Relaxed structures from a DFT study of the reaction Cu* + WCl6(g) → [1 W in Cu's place, with 5 Cl adsorbed]* + CuCl(g) at a top Cu atom (originally bonded to 1 O) on bare Cu2O(111)

They can include metastable forms and reference structures, such as a clean host or a free molecule. Learned potentials proposed many of the starting structures, and made any amorphous part.

A slab (Cl5Cu63O32W), relaxed in r2SCAN+rVV10 with the first 48 atoms held:
101
Lattice="11.9648 0 0 -5.9824 10.3618 0 0 0 27.5" pbc="T T F"
O 3.5 1.739 6
O 9.482 1.739 6
O 0.509 6.92 6
O 6.491 6.92 6
Cu -1.04 2.603 6.627
Cu 4.942 2.603 6.627
Cu -4.031 7.784 6.627
Cu 1.951 7.784 6.627
Cu 3.378 0.077 6.687
Cu 9.361 0.077 6.687
Cu 2.124 2.662 6.716
Cu 8.107 2.662 6.716
Cu 0.387 5.258 6.687
Cu 6.369 5.258 6.687
Cu -0.867 7.843 6.716
Cu 5.116 7.843 6.716
O 0.505 3.472 7.111
O 6.487 3.472 7.111
O -2.486 8.653 7.111
O 3.496 8.653 7.111
Cu -2.011 4.684 7.224
Cu 3.971 4.684 7.224
Cu -5.002 9.865 7.224
Cu 0.98 9.865 7.224
O -0.15 0.395 8.472
O 5.833 0.395 8.472
O -3.141 5.576 8.472
O 2.841 5.576 8.472
Cu 0.05 3.676 8.914
Cu 6.032 3.676 8.914
Cu -2.941 8.857 8.914
Cu 3.041 8.857 8.914
Cu 1.334 1.229 9.211
Cu 4.325 1.218 9.158
Cu 7.316 1.229 9.211
Cu 10.307 1.218 9.158
Cu -1.658 6.41 9.211
Cu 1.334 6.399 9.158
Cu 4.325 6.41 9.211
Cu 7.316 6.399 9.158
Cu 2.772 3.872 9.252
Cu 8.754 3.872 9.252
Cu -0.219 9.053 9.252
Cu 5.763 9.053 9.252
O 2.842 2.11 9.836
O 8.824 2.11 9.836
O -0.149 7.291 9.836
O 5.833 7.291 9.836
O -0.21 3.863 10.738
O 5.694 3.921 10.724
O -3.277 9.009 10.73
O 2.78 8.916 10.753
Cu 5.752 2.179 11.37
Cu 7.222 4.719 11.425
Cu 1.314 9.846 11.407
Cu 4.242 9.848 11.44
Cu -1.772 9.878 11.369
Cu -0.221 2.151 11.461
Cu -1.704 4.686 11.459
Cu 1.281 4.674 11.533
Cu 4.183 4.73 11.481
Cu 2.739 7.194 11.506
Cu -3.208 7.299 11.454
Cu -4.727 9.909 11.472
Cu -0.177 7.059 11.643
Cu 2.697 2.132 11.658
Cu 8.832 2.123 11.661
Cu 5.823 7.384 11.672
O 5.751 0.391 11.887
O 11.705 0.415 12.114
O 8.754 5.554 12.086
O 2.722 5.519 12.246
O 2.634 2.192 13.477
O 8.84 2.155 13.478
O -0.225 6.887 13.451
O 5.817 7.463 13.515
Cu 0.922 3.046 13.625
Cu -1.469 3.151 13.649
Cu 2.868 0.403 13.742
Cu 5.917 0.608 13.712
Cu 4.264 3.003 13.675
Cu 7.21 2.992 13.735
Cu 5.811 5.642 13.677
Cu -1.652 7.99 13.733
Cu 1.23 7.982 13.697
Cu 4.207 8.304 13.726
Cu 8.614 0.341 13.766
Cu -4.54 8.284 13.77
Cu 11.265 0.607 13.916
Cu 8.852 5.185 13.898
O 5.724 3.93 14.136
Cu -0.27 5.126 14.189
O 2.626 8.963 14.223
O -2.996 9.052 14.229
Cl 6.317 0.869 15.733
O 1.237 2.766 15.932
Cl 9.05 4.479 15.891
Cl 10.733 1.023 15.96
W -0.359 3.316 16.055
Cl 0.268 5.57 16.373
Cl -1.05 3.226 18.241

A slab (Cl5Cu63O32W), relaxed in r2SCAN+rVV10 with the first 48 atoms held:
101
Lattice="11.9648 0 0 -5.9824 10.3618 0 0 0 27.5" pbc="T T F"
O 3.5 1.739 6
O 9.482 1.739 6
O 0.509 6.92 6
O 6.491 6.92 6
Cu -1.04 2.603 6.627
Cu 4.942 2.603 6.627
Cu -4.031 7.784 6.627
Cu 1.951 7.784 6.627
Cu 3.378 0.077 6.687
Cu 9.361 0.077 6.687
Cu 2.124 2.662 6.716
Cu 8.107 2.662 6.716
Cu 0.387 5.258 6.687
Cu 6.369 5.258 6.687
Cu -0.867 7.843 6.716
Cu 5.116 7.843 6.716
O 0.505 3.472 7.111
O 6.487 3.472 7.111
O -2.486 8.653 7.111
O 3.496 8.653 7.111
Cu -2.011 4.684 7.224
Cu 3.971 4.684 7.224
Cu -5.002 9.865 7.224
Cu 0.98 9.865 7.224
O -0.15 0.395 8.472
O 5.833 0.395 8.472
O -3.141 5.576 8.472
O 2.841 5.576 8.472
Cu 0.05 3.676 8.914
Cu 6.032 3.676 8.914
Cu -2.941 8.857 8.914
Cu 3.041 8.857 8.914
Cu 1.334 1.229 9.211
Cu 4.325 1.218 9.158
Cu 7.316 1.229 9.211
Cu 10.307 1.218 9.158
Cu -1.658 6.41 9.211
Cu 1.334 6.399 9.158
Cu 4.325 6.41 9.211
Cu 7.316 6.399 9.158
Cu 2.772 3.872 9.252
Cu 8.754 3.872 9.252
Cu -0.219 9.053 9.252
Cu 5.763 9.053 9.252
O 2.842 2.11 9.836
O 8.824 2.11 9.836
O -0.149 7.291 9.836
O 5.833 7.291 9.836
O -0.209 3.861 10.736
O 5.689 3.922 10.725
O -3.277 9.008 10.729
O 2.774 8.914 10.753
Cu 5.746 2.181 11.373
Cu 7.219 4.713 11.428
Cu 1.309 9.848 11.407
Cu -1.775 9.881 11.372
Cu -0.227 2.148 11.46
Cu -1.703 4.681 11.462
Cu 1.279 4.674 11.537
Cu 4.177 4.725 11.489
Cu 2.732 7.203 11.532
Cu -3.209 7.299 11.457
Cu 4.236 9.84 11.451
Cu -4.725 9.907 11.477
Cu -0.188 7.059 11.643
Cu 2.687 2.12 11.658
Cu 8.82 2.125 11.66
Cu 5.824 7.395 11.669
O 5.747 0.393 11.891
O 11.701 0.409 12.111
O 8.75 5.551 12.081
O 2.722 5.521 12.251
O 8.815 2.149 13.474
O 2.62 2.181 13.477
O -0.233 6.886 13.45
O 5.811 7.467 13.512
Cu 0.908 3.033 13.633
Cu -1.479 3.131 13.645
Cu 2.857 0.391 13.748
Cu 5.916 0.624 13.715
Cu 4.245 3.006 13.661
Cu 5.792 5.646 13.671
Cu -1.658 7.991 13.734
Cu 1.226 7.977 13.681
Cu 4.192 8.297 13.713
Cu 8.61 0.33 13.756
Cu 7.19 2.999 13.75
Cu -4.545 8.285 13.778
Cu 11.266 0.601 13.914
Cu 8.846 5.17 13.89
O 5.697 3.936 14.137
Cu -0.289 5.108 14.161
O 2.616 8.954 14.229
O -3 9.044 14.252
Cl 6.361 0.934 15.721
Cl 9.009 4.45 15.878
Cl 10.719 1.011 15.954
O 1.224 2.756 15.955
W -0.369 3.314 16.069
Cl 0.233 5.575 16.377
Cl -1.078 3.219 18.247

A slab (Cl5Cu63O32W), relaxed in r2SCAN+rVV10 with the first 48 atoms held:
101
Lattice="11.9648 0 0 -5.9824 10.3618 0 0 0 27.5" pbc="T T F"
O 3.5 1.739 6
O 9.482 1.739 6
O 0.509 6.92 6
O 6.491 6.92 6
Cu -1.04 2.603 6.627
Cu 4.942 2.603 6.627
Cu -4.031 7.784 6.627
Cu 1.951 7.784 6.627
Cu 3.378 0.077 6.687
Cu 9.361 0.077 6.687
Cu 2.124 2.662 6.716
Cu 8.107 2.662 6.716
Cu 0.387 5.258 6.687
Cu 6.369 5.258 6.687
Cu -0.867 7.843 6.716
Cu 5.116 7.843 6.716
O 0.505 3.472 7.111
O 6.487 3.472 7.111
O -2.486 8.653 7.111
O 3.496 8.653 7.111
Cu -2.011 4.684 7.224
Cu 3.971 4.684 7.224
Cu -5.002 9.865 7.224
Cu 0.98 9.865 7.224
O -0.15 0.395 8.472
O 5.833 0.395 8.472
O -3.141 5.576 8.472
O 2.841 5.576 8.472
Cu 0.05 3.676 8.914
Cu 6.032 3.676 8.914
Cu -2.941 8.857 8.914
Cu 3.041 8.857 8.914
Cu 1.334 1.229 9.211
Cu 4.325 1.218 9.158
Cu 7.316 1.229 9.211
Cu 10.307 1.218 9.158
Cu -1.658 6.41 9.211
Cu 1.334 6.399 9.158
Cu 4.325 6.41 9.211
Cu 7.316 6.399 9.158
Cu 2.772 3.872 9.252
Cu 8.754 3.872 9.252
Cu -0.219 9.053 9.252
Cu 5.763 9.053 9.252
O 2.842 2.11 9.836
O 8.824 2.11 9.836
O -0.149 7.291 9.836
O 5.833 7.291 9.836
O -0.218 3.853 10.737
O 5.675 3.938 10.719
O -3.263 9.021 10.732
O 2.785 8.892 10.754
Cu 5.755 2.195 11.362
Cu 7.209 4.732 11.411
Cu -3.213 7.303 11.437
Cu 1.334 9.842 11.404
Cu 4.239 9.838 11.437
Cu -1.752 9.893 11.37
Cu -0.237 2.142 11.462
Cu -1.714 4.679 11.455
Cu 4.162 4.719 11.504
Cu 2.716 7.181 11.53
Cu -4.726 9.908 11.474
Cu 1.259 4.667 11.553
Cu -0.166 7.048 11.641
Cu 2.683 2.102 11.657
Cu 8.813 2.139 11.66
Cu 5.769 7.407 11.67
O 5.786 0.406 11.871
O 11.697 0.405 12.117
O 8.745 5.558 12.072
O 2.702 5.505 12.27
O -0.238 6.871 13.448
O 2.622 2.15 13.475
O 8.784 2.187 13.478
O 5.702 7.503 13.513
Cu 0.91 3 13.626
Cu -1.485 3.135 13.644
Cu 2.883 0.352 13.743
Cu 8.557 0.38 13.745
Cu 5.668 0.627 13.701
Cu 4.247 2.987 13.669
Cu 7.163 3.034 13.69
Cu 5.728 5.68 13.657
Cu -1.686 7.954 13.708
Cu 1.189 7.991 13.723
Cu -4.624 8.269 13.739
Cu 4.104 8.359 13.764
Cu 11.219 0.591 13.913
Cu 8.883 5.21 13.886
O 5.685 3.965 14.113
Cu -0.261 5.1 14.165
O -3.058 8.98 14.198
O 2.526 9.034 14.275
Cl 5.448 0.843 15.749
O 1.22 2.716 15.92
Cl 9.077 4.518 15.883
Cl 10.691 1.024 15.959
W -0.363 3.303 16.048
Cl 0.321 5.541 16.346
Cl -1.053 3.232 18.233

A slab (Cl5Cu63O32W), relaxed in r2SCAN+rVV10 with the first 48 atoms held:
101
Lattice="11.9648 0 0 -5.9824 10.3618 0 0 0 27.5" pbc="T T F"
O 3.5 1.739 6
O 9.482 1.739 6
O 0.509 6.92 6
O 6.491 6.92 6
Cu -1.04 2.603 6.627
Cu 4.942 2.603 6.627
Cu -4.031 7.784 6.627
Cu 1.951 7.784 6.627
Cu 3.378 0.077 6.687
Cu 9.361 0.077 6.687
Cu 2.124 2.662 6.716
Cu 8.107 2.662 6.716
Cu 0.387 5.258 6.687
Cu 6.369 5.258 6.687
Cu -0.867 7.843 6.716
Cu 5.116 7.843 6.716
O 0.505 3.472 7.111
O 6.487 3.472 7.111
O -2.486 8.653 7.111
O 3.496 8.653 7.111
Cu -2.011 4.684 7.224
Cu 3.971 4.684 7.224
Cu -5.002 9.865 7.224
Cu 0.98 9.865 7.224
O -0.15 0.395 8.472
O 5.833 0.395 8.472
O -3.141 5.576 8.472
O 2.841 5.576 8.472
Cu 0.05 3.676 8.914
Cu 6.032 3.676 8.914
Cu -2.941 8.857 8.914
Cu 3.041 8.857 8.914
Cu 1.334 1.229 9.211
Cu 4.325 1.218 9.158
Cu 7.316 1.229 9.211
Cu 10.307 1.218 9.158
Cu -1.658 6.41 9.211
Cu 1.334 6.399 9.158
Cu 4.325 6.41 9.211
Cu 7.316 6.399 9.158
Cu 2.772 3.872 9.252
Cu 8.754 3.872 9.252
Cu -0.219 9.053 9.252
Cu 5.763 9.053 9.252
O 2.842 2.11 9.836
O 8.824 2.11 9.836
O -0.149 7.291 9.836
O 5.833 7.291 9.836
O -0.216 3.858 10.736
O 5.674 3.94 10.72
O -3.265 9.028 10.732
O 2.788 8.887 10.754
Cu 5.754 2.197 11.367
Cu 7.207 4.739 11.413
Cu -3.21 7.309 11.439
Cu 1.336 9.839 11.401
Cu 4.237 9.837 11.446
Cu -1.751 9.895 11.369
Cu -0.239 2.146 11.463
Cu -1.713 4.684 11.455
Cu 4.162 4.698 11.529
Cu 2.723 7.182 11.547
Cu -4.725 9.915 11.475
Cu 1.262 4.667 11.556
Cu -0.176 7.051 11.642
Cu 2.69 2.123 11.657
Cu 8.81 2.141 11.659
Cu 5.775 7.416 11.668
O 5.789 0.405 11.867
O 11.696 0.41 12.118
O 8.745 5.564 12.07
O 2.707 5.502 12.28
O -0.245 6.878 13.45
O 2.627 2.177 13.475
O 8.778 2.183 13.477
O 5.714 7.513 13.511
Cu 0.905 3.004 13.631
Cu -1.493 3.135 13.643
Cu 2.884 0.377 13.74
Cu 8.559 0.373 13.73
Cu 5.652 0.653 13.694
Cu 4.255 3.02 13.655
Cu 7.159 3.036 13.69
Cu 5.736 5.691 13.656
Cu -1.686 7.972 13.705
Cu 1.191 7.99 13.704
Cu -4.617 8.286 13.74
Cu 4.107 8.357 13.749
Cu 11.226 0.604 13.914
Cu 8.88 5.209 13.884
O 5.693 3.982 14.129
Cu -0.274 5.098 14.153
O -3.054 9.005 14.194
O 2.529 9.026 14.264
Cl 5.379 0.911 15.73
O 1.211 2.713 15.921
Cl 9.061 4.509 15.879
Cl 10.681 1.026 15.958
W -0.368 3.31 16.055
Cl 0.31 5.552 16.351
Cl -1.054 3.242 18.242

A slab (Cl5Cu63O32W), relaxed in r2SCAN+rVV10 with the first 48 atoms held:
101
Lattice="11.9648 0 0 -5.9824 10.3618 0 0 0 27.5" pbc="T T F"
O 3.5 1.739 6
O 9.482 1.739 6
O 0.509 6.92 6
O 6.491 6.92 6
Cu -1.04 2.603 6.627
Cu 4.942 2.603 6.627
Cu -4.031 7.784 6.627
Cu 1.951 7.784 6.627
Cu 3.378 0.077 6.687
Cu 9.361 0.077 6.687
Cu 2.124 2.662 6.716
Cu 8.107 2.662 6.716
Cu 0.387 5.258 6.687
Cu 6.369 5.258 6.687
Cu -0.867 7.843 6.716
Cu 5.116 7.843 6.716
O 0.505 3.472 7.111
O 6.487 3.472 7.111
O -2.486 8.653 7.111
O 3.496 8.653 7.111
Cu -2.011 4.684 7.224
Cu 3.971 4.684 7.224
Cu -5.002 9.865 7.224
Cu 0.98 9.865 7.224
O -0.15 0.395 8.472
O 5.833 0.395 8.472
O -3.141 5.576 8.472
O 2.841 5.576 8.472
Cu 0.05 3.676 8.914
Cu 6.032 3.676 8.914
Cu -2.941 8.857 8.914
Cu 3.041 8.857 8.914
Cu 1.334 1.229 9.211
Cu 4.325 1.218 9.158
Cu 7.316 1.229 9.211
Cu 10.307 1.218 9.158
Cu -1.658 6.41 9.211
Cu 1.334 6.399 9.158
Cu 4.325 6.41 9.211
Cu 7.316 6.399 9.158
Cu 2.772 3.872 9.252
Cu 8.754 3.872 9.252
Cu -0.219 9.053 9.252
Cu 5.763 9.053 9.252
O 2.842 2.11 9.836
O 8.824 2.11 9.836
O -0.149 7.291 9.836
O 5.833 7.291 9.836
O -0.211 3.861 10.738
O 5.693 3.923 10.723
O -3.275 9.007 10.73
O 2.78 8.914 10.753
Cu 5.751 2.181 11.369
Cu 7.221 4.72 11.424
Cu 1.316 9.849 11.405
Cu 4.243 9.846 11.439
Cu -1.77 9.879 11.368
Cu -0.223 2.149 11.461
Cu -1.704 4.683 11.46
Cu 1.279 4.672 11.534
Cu 4.182 4.731 11.481
Cu 2.738 7.192 11.504
Cu -3.208 7.297 11.452
Cu -4.725 9.907 11.472
Cu -0.176 7.056 11.642
Cu 2.697 2.131 11.658
Cu 8.83 2.123 11.661
Cu 5.822 7.385 11.672
O 5.753 0.393 11.884
O 11.706 0.412 12.115
O 8.754 5.552 12.085
O 2.721 5.518 12.246
O 2.633 2.191 13.477
O 8.836 2.154 13.478
O -0.224 6.884 13.451
O 5.815 7.464 13.516
Cu 0.919 3.041 13.627
Cu 2.87 0.4 13.74
Cu 5.913 0.606 13.711
Cu 4.263 3.001 13.673
Cu 7.206 2.993 13.731
Cu -1.47 3.147 13.651
Cu 5.806 5.643 13.674
Cu -1.65 7.989 13.728
Cu 1.231 7.979 13.704
Cu 4.205 8.305 13.729
Cu 8.61 0.34 13.767
Cu -4.541 8.282 13.768
Cu 11.262 0.6 13.916
Cu 8.856 5.183 13.897
O 5.72 3.931 14.137
Cu -0.272 5.122 14.19
O -2.995 9.048 14.226
O 2.624 8.963 14.226
Cl 6.303 0.868 15.733
O 1.23 2.762 15.931
Cl 9.045 4.476 15.889
Cl 10.729 1.02 15.961
W -0.364 3.314 16.056
Cl 0.267 5.568 16.376
Cl -1.058 3.224 18.241

A slab (Cl5Cu63O32W), relaxed in r2SCAN+rVV10 with the first 48 atoms held:
101
Lattice="11.9648 0 0 -5.9824 10.3618 0 0 0 27.5" pbc="T T F"
O 3.5 1.739 6
O 9.482 1.739 6
O 0.509 6.92 6
O 6.491 6.92 6
Cu -1.04 2.603 6.627
Cu 4.942 2.603 6.627
Cu -4.031 7.784 6.627
Cu 1.951 7.784 6.627
Cu 3.378 0.077 6.687
Cu 9.361 0.077 6.687
Cu 2.124 2.662 6.716
Cu 8.107 2.662 6.716
Cu 0.387 5.258 6.687
Cu 6.369 5.258 6.687
Cu -0.867 7.843 6.716
Cu 5.116 7.843 6.716
O 0.505 3.472 7.111
O 6.487 3.472 7.111
O -2.486 8.653 7.111
O 3.496 8.653 7.111
Cu -2.011 4.684 7.224
Cu 3.971 4.684 7.224
Cu -5.002 9.865 7.224
Cu 0.98 9.865 7.224
O -0.15 0.395 8.472
O 5.833 0.395 8.472
O -3.141 5.576 8.472
O 2.841 5.576 8.472
Cu 0.05 3.676 8.914
Cu 6.032 3.676 8.914
Cu -2.941 8.857 8.914
Cu 3.041 8.857 8.914
Cu 1.334 1.229 9.211
Cu 4.325 1.218 9.158
Cu 7.316 1.229 9.211
Cu 10.307 1.218 9.158
Cu -1.658 6.41 9.211
Cu 1.334 6.399 9.158
Cu 4.325 6.41 9.211
Cu 7.316 6.399 9.158
Cu 2.772 3.872 9.252
Cu 8.754 3.872 9.252
Cu -0.219 9.053 9.252
Cu 5.763 9.053 9.252
O 2.842 2.11 9.836
O 8.824 2.11 9.836
O -0.149 7.291 9.836
O 5.833 7.291 9.836
O -0.209 3.861 10.737
O 5.689 3.922 10.724
O -3.277 9.008 10.729
O 2.774 8.914 10.753
Cu 5.746 2.181 11.372
Cu 7.219 4.714 11.427
Cu 1.309 9.848 11.408
Cu -1.775 9.881 11.372
Cu -0.227 2.148 11.461
Cu -1.704 4.681 11.461
Cu 1.278 4.673 11.537
Cu 4.178 4.725 11.489
Cu 2.731 7.203 11.533
Cu -3.21 7.299 11.457
Cu 4.236 9.84 11.451
Cu -4.725 9.907 11.477
Cu -0.187 7.058 11.643
Cu 2.686 2.119 11.658
Cu 8.819 2.125 11.66
Cu 5.823 7.396 11.669
O 5.747 0.393 11.89
O 11.7 0.409 12.113
O 8.751 5.551 12.081
O 2.721 5.52 12.252
O 8.813 2.149 13.474
O 2.621 2.18 13.477
O -0.233 6.883 13.45
O 5.809 7.469 13.512
Cu 0.908 3.031 13.634
Cu -1.48 3.13 13.643
Cu 2.859 0.39 13.748
Cu 5.912 0.625 13.715
Cu 4.245 3.007 13.66
Cu 7.188 3.001 13.748
Cu 5.791 5.648 13.669
Cu -1.658 7.989 13.733
Cu 1.225 7.976 13.682
Cu 4.19 8.299 13.714
Cu 8.607 0.33 13.757
Cu -4.546 8.285 13.777
Cu 11.262 0.6 13.915
Cu 8.847 5.171 13.89
O 5.697 3.939 14.135
Cu -0.289 5.106 14.16
O 2.613 8.955 14.23
O -3 9.042 14.25
Cl 6.352 0.934 15.721
Cl 9.01 4.452 15.878
Cl 10.713 1.011 15.954
O 1.219 2.751 15.953
W -0.372 3.312 16.068
Cl 0.234 5.572 16.378
Cl -1.08 3.219 18.247

A slab (Cl5Cu63O32W), relaxed in r2SCAN+rVV10 with the first 48 atoms held:
101
Lattice="11.9648 0 0 -5.9824 10.3618 0 0 0 27.5" pbc="T T F"
O 3.5 1.739 6
O 9.482 1.739 6
O 0.509 6.92 6
O 6.491 6.92 6
Cu -1.04 2.603 6.627
Cu 4.942 2.603 6.627
Cu -4.031 7.784 6.627
Cu 1.951 7.784 6.627
Cu 3.378 0.077 6.687
Cu 9.361 0.077 6.687
Cu 2.124 2.662 6.716
Cu 8.107 2.662 6.716
Cu 0.387 5.258 6.687
Cu 6.369 5.258 6.687
Cu -0.867 7.843 6.716
Cu 5.116 7.843 6.716
O 0.505 3.472 7.111
O 6.487 3.472 7.111
O -2.486 8.653 7.111
O 3.496 8.653 7.111
Cu -2.011 4.684 7.224
Cu 3.971 4.684 7.224
Cu -5.002 9.865 7.224
Cu 0.98 9.865 7.224
O -0.15 0.395 8.472
O 5.833 0.395 8.472
O -3.141 5.576 8.472
O 2.841 5.576 8.472
Cu 0.05 3.676 8.914
Cu 6.032 3.676 8.914
Cu -2.941 8.857 8.914
Cu 3.041 8.857 8.914
Cu 1.334 1.229 9.211
Cu 4.325 1.218 9.158
Cu 7.316 1.229 9.211
Cu 10.307 1.218 9.158
Cu -1.658 6.41 9.211
Cu 1.334 6.399 9.158
Cu 4.325 6.41 9.211
Cu 7.316 6.399 9.158
Cu 2.772 3.872 9.252
Cu 8.754 3.872 9.252
Cu -0.219 9.053 9.252
Cu 5.763 9.053 9.252
O 2.842 2.11 9.836
O 8.824 2.11 9.836
O -0.149 7.291 9.836
O 5.833 7.291 9.836
O -0.151 3.913 10.749
O 5.642 3.924 10.717
O -3.182 9.092 10.736
O 2.717 8.671 10.767
Cu 3.972 4.8 11.202
Cu 5.812 2.184 11.34
Cu 1.426 4.947 11.282
Cu -0.266 2.167 11.364
Cu -1.683 4.72 11.42
Cu 7.204 4.722 11.355
Cu -3.204 7.355 11.413
Cu 4.14 9.716 11.362
Cu -4.74 9.907 11.358
Cu -1.678 9.96 11.407
Cu 1.359 9.771 11.454
Cu 8.625 2.113 11.644
Cu 2.815 2.341 11.662
Cu 0.037 7.181 11.657
Cu 5.901 7.356 11.663
O 11.608 0.376 11.856
Cu 2.879 6.905 11.861
O 5.857 0.435 11.997
O -3.228 5.59 11.988
Cu 2.679 4.495 13.209
Cu 4.664 5.833 13.241
O 8.401 2.189 13.447
O 2.806 2.471 13.483
O -0.006 7.183 13.496
O 5.963 7.326 13.493
Cu 2.887 0.619 13.62
Cu 6.882 3.295 13.619
Cu -1.522 8.211 13.576
Cu -4.471 8.326 13.621
Cu 0.062 0.449 13.654
Cu 8.635 0.4 13.745
Cu 5.536 1.01 13.731
Cu -0.096 5.369 13.738
Cu 10.01 3.004 13.788
Cu 8.414 5.382 13.797
Cu 1.534 8.123 13.779
Cu 4.434 8.305 13.788
Cu 1.053 2.843 13.979
O -2.937 9.211 14.008
O 5.354 4.247 14.237
O 2.924 9.095 14.331
O -0.452 3.746 14.384
Cl 0.657 0.775 15.63
Cl 5.479 1.695 15.748
Cl 7.945 4.867 15.785
O 3.271 3.938 16.011
W 4.936 4.223 16.017
Cl 4.889 6.457 16.418
Cl 5.662 3.695 18.113

A slab (Cl5Cu63O32W), relaxed in r2SCAN+rVV10 with the first 48 atoms held:
101
Lattice="11.9648 0 0 -5.9824 10.3618 0 0 0 27.5" pbc="T T F"
O 3.5 1.739 6
O 9.482 1.739 6
O 0.509 6.92 6
O 6.491 6.92 6
Cu -1.04 2.603 6.627
Cu 4.942 2.603 6.627
Cu -4.031 7.784 6.627
Cu 1.951 7.784 6.627
Cu 3.378 0.077 6.687
Cu 9.361 0.077 6.687
Cu 2.124 2.662 6.716
Cu 8.107 2.662 6.716
Cu 0.387 5.258 6.687
Cu 6.369 5.258 6.687
Cu -0.867 7.843 6.716
Cu 5.116 7.843 6.716
O 0.505 3.472 7.111
O 6.487 3.472 7.111
O -2.486 8.653 7.111
O 3.496 8.653 7.111
Cu -2.011 4.684 7.224
Cu 3.971 4.684 7.224
Cu -5.002 9.865 7.224
Cu 0.98 9.865 7.224
O -0.15 0.395 8.472
O 5.833 0.395 8.472
O -3.141 5.576 8.472
O 2.841 5.576 8.472
Cu 0.05 3.676 8.914
Cu 6.032 3.676 8.914
Cu -2.941 8.857 8.914
Cu 3.041 8.857 8.914
Cu 1.334 1.229 9.211
Cu 4.325 1.218 9.158
Cu 7.316 1.229 9.211
Cu 10.307 1.218 9.158
Cu -1.658 6.41 9.211
Cu 1.334 6.399 9.158
Cu 4.325 6.41 9.211
Cu 7.316 6.399 9.158
Cu 2.772 3.872 9.252
Cu 8.754 3.872 9.252
Cu -0.219 9.053 9.252
Cu 5.763 9.053 9.252
O 2.842 2.11 9.836
O 8.824 2.11 9.836
O -0.149 7.291 9.836
O 5.833 7.291 9.836
O 5.639 3.932 10.717
O -3.186 9.096 10.735
O -0.15 3.912 10.755
O 2.719 8.661 10.765
Cu 3.969 4.807 11.202
Cu 5.81 2.189 11.334
Cu 7.204 4.73 11.35
Cu 1.425 4.953 11.274
Cu -0.277 2.163 11.358
Cu -1.681 4.72 11.43
Cu -3.206 7.36 11.413
Cu 4.139 9.712 11.357
Cu 1.364 9.769 11.444
Cu -4.742 9.911 11.36
Cu -1.676 9.961 11.401
Cu 8.639 2.137 11.646
Cu 2.784 2.34 11.661
Cu 0.033 7.192 11.657
Cu 5.893 7.352 11.664
O 11.603 0.375 11.857
Cu 2.874 6.906 11.874
O 5.862 0.437 11.98
O -3.226 5.595 11.987
Cu 2.671 4.489 13.205
Cu 4.659 5.829 13.256
O 8.414 2.219 13.451
O 2.759 2.485 13.483
O -0.006 7.201 13.494
O 5.947 7.331 13.496
Cu 2.896 0.633 13.615
Cu 6.874 3.302 13.598
Cu -1.527 8.227 13.581
Cu -4.479 8.321 13.622
Cu 8.645 0.424 13.731
Cu 0.032 0.478 13.66
Cu 5.564 0.994 13.723
Cu -0.078 5.383 13.75
Cu 10.01 3.062 13.796
Cu 8.404 5.4 13.795
Cu 1.532 8.15 13.775
Cu 4.416 8.311 13.776
O -2.954 9.224 13.996
Cu 1.03 2.861 14.076
O 5.339 4.23 14.235
O 2.922 9.121 14.335
O -0.467 3.794 14.454
Cl 0.652 0.916 15.617
Cl 5.502 1.677 15.742
Cl 7.916 4.92 15.786
O 3.263 3.879 16.015
W 4.923 4.198 16.014
Cl 4.826 6.431 16.416
Cl 5.669 3.683 18.106

A slab (Cl5Cu63O32W), relaxed in r2SCAN+rVV10 with the first 48 atoms held:
101
Lattice="11.9648 0 0 -5.9824 10.3618 0 0 0 27.5" pbc="T T F"
O 3.5 1.739 6
O 9.482 1.739 6
O 0.509 6.92 6
O 6.491 6.92 6
Cu -1.04 2.603 6.627
Cu 4.942 2.603 6.627
Cu -4.031 7.784 6.627
Cu 1.951 7.784 6.627
Cu 3.378 0.077 6.687
Cu 9.361 0.077 6.687
Cu 2.124 2.662 6.716
Cu 8.107 2.662 6.716
Cu 0.387 5.258 6.687
Cu 6.369 5.258 6.687
Cu -0.867 7.843 6.716
Cu 5.116 7.843 6.716
O 0.505 3.472 7.111
O 6.487 3.472 7.111
O -2.486 8.653 7.111
O 3.496 8.653 7.111
Cu -2.011 4.684 7.224
Cu 3.971 4.684 7.224
Cu -5.002 9.865 7.224
Cu 0.98 9.865 7.224
O -0.15 0.395 8.472
O 5.833 0.395 8.472
O -3.141 5.576 8.472
O 2.841 5.576 8.472
Cu 0.05 3.676 8.914
Cu 6.032 3.676 8.914
Cu -2.941 8.857 8.914
Cu 3.041 8.857 8.914
Cu 1.334 1.229 9.211
Cu 4.325 1.218 9.158
Cu 7.316 1.229 9.211
Cu 10.307 1.218 9.158
Cu -1.658 6.41 9.211
Cu 1.334 6.399 9.158
Cu 4.325 6.41 9.211
Cu 7.316 6.399 9.158
Cu 2.772 3.872 9.252
Cu 8.754 3.872 9.252
Cu -0.219 9.053 9.252
Cu 5.763 9.053 9.252
O 2.842 2.11 9.836
O 8.824 2.11 9.836
O -0.149 7.291 9.836
O 5.833 7.291 9.836
O 5.642 3.903 10.715
O 2.77 8.906 10.737
O -3.281 8.984 10.74
O -0.226 3.864 10.75
Cu 5.687 2.156 11.347
Cu -0.164 2.131 11.377
Cu -1.71 4.746 11.425
Cu 7.175 4.71 11.415
Cu 1.288 9.824 11.357
Cu 4.237 9.835 11.394
Cu -1.805 9.862 11.424
Cu 1.261 4.699 11.515
Cu 4.131 4.721 11.455
Cu 2.734 7.199 11.504
Cu -3.257 7.313 11.521
Cu -4.719 9.885 11.479
Cu 2.744 1.774 11.669
Cu 8.679 2.316 11.661
Cu -0.221 7.251 11.67
Cu 5.817 7.313 11.669
O 5.741 0.369 11.856
O 11.695 0.407 12.023
O 8.712 5.557 12.071
O 2.701 5.531 12.238
O 8.504 2.43 13.468
Cu 1.502 2.506 13.51
Cu 3.95 2.604 13.502
O -0.335 7.325 13.498
O 5.802 7.323 13.504
Cu 2.814 0.449 13.602
Cu 5.631 0.422 13.709
Cu 8.602 0.61 13.672
Cu 6.792 3.071 13.685
Cu -0.276 5.475 13.679
Cu 5.518 5.519 13.671
Cu 1.21 8.322 13.675
Cu 4.257 8.304 13.672
Cu -0.1 0.253 13.848
Cu -4.538 8.24 13.77
Cu -1.879 8.367 13.772
Cu -3.19 5.715 13.907
O 2.744 9.212 13.984
O 5.202 3.814 14.072
Cl -0.083 3.557 14.601
Cu 9.016 3.452 15.026
Cl -3.259 9.26 15.226
O 11.737 0.157 15.654
Cl 5.871 0.532 15.767
Cl -3.042 5.438 15.995
O 9.404 1.841 16.074
W 10.463 0.647 16.817
Cl 3.312 9.209 17.512
O -0.726 1.372 18.146
